Relaxed crystal structures

HgTeO3 (P-1), relaxed in r2SCAN:
{"group": "P-1", "cell": {"a": 6.229, "b": 7.403, "c": 7.597, "alpha": 93.35, "beta": 114.26, "gamma": 92.45}, "sites": [["Hg", "2i", 0.0497, 0.2213, 0.3432], ["Hg", "2i", 0.4324, 0.5615, 0.7324], ["Te", "2i", 0.0046, 0.3474, 0.8238], ["Te", "2i", 0.471, 0.0226, 0.7413], ["O", "2i", 0.2009, 0.5097, 0.362], ["O", "2i", 0.2023, 0.5449, 0.9841], ["O", "2i", 0.2207, 0.3228, 0.6954], ["O", "2i", 0.2523, 0.9598, 0.4854], ["O", "2i", 0.2655, 0.9448, 0.8521], ["O", "2i", 0.3652, 0.1966, 0.2215]]}

BaCeO3 (R-3c), relaxed in r2SCAN:
{"group": "R-3c", "cell": {"a": 6.273, "c": 15.116}, "sites": [["Ba", "6a", 0, 0, 0.25], ["Ce", "6b", 0, 0, 0], ["O", "18e", 0.4289, 0, 0.25]]}

PbTiO3 (Pm-3m), relaxed in r2SCAN:
{"group": "Pm-3m", "cell": {"a": 3.935}, "sites": [["Pb", "1a", 0, 0, 0], ["Ti", "1b", 0.5, 0.5, 0.5], ["O", "3c", 0, 0.5, 0.5]]}
